Relaxed crystal structures

TiTaMo (Cm), no spin, relaxed in r2SCAN:
{"group": "Cm", "cell": {"a": 10.061, "b": 3.225, "c": 3.218, "beta": 105.99}, "sites": [["Ti", "2a", 0.652, 0, 0.652], ["Ta", "2a", 0.3399, 0, 0.3178], ["Mo", "2a", 0.9942, 0, 0.9855]]}
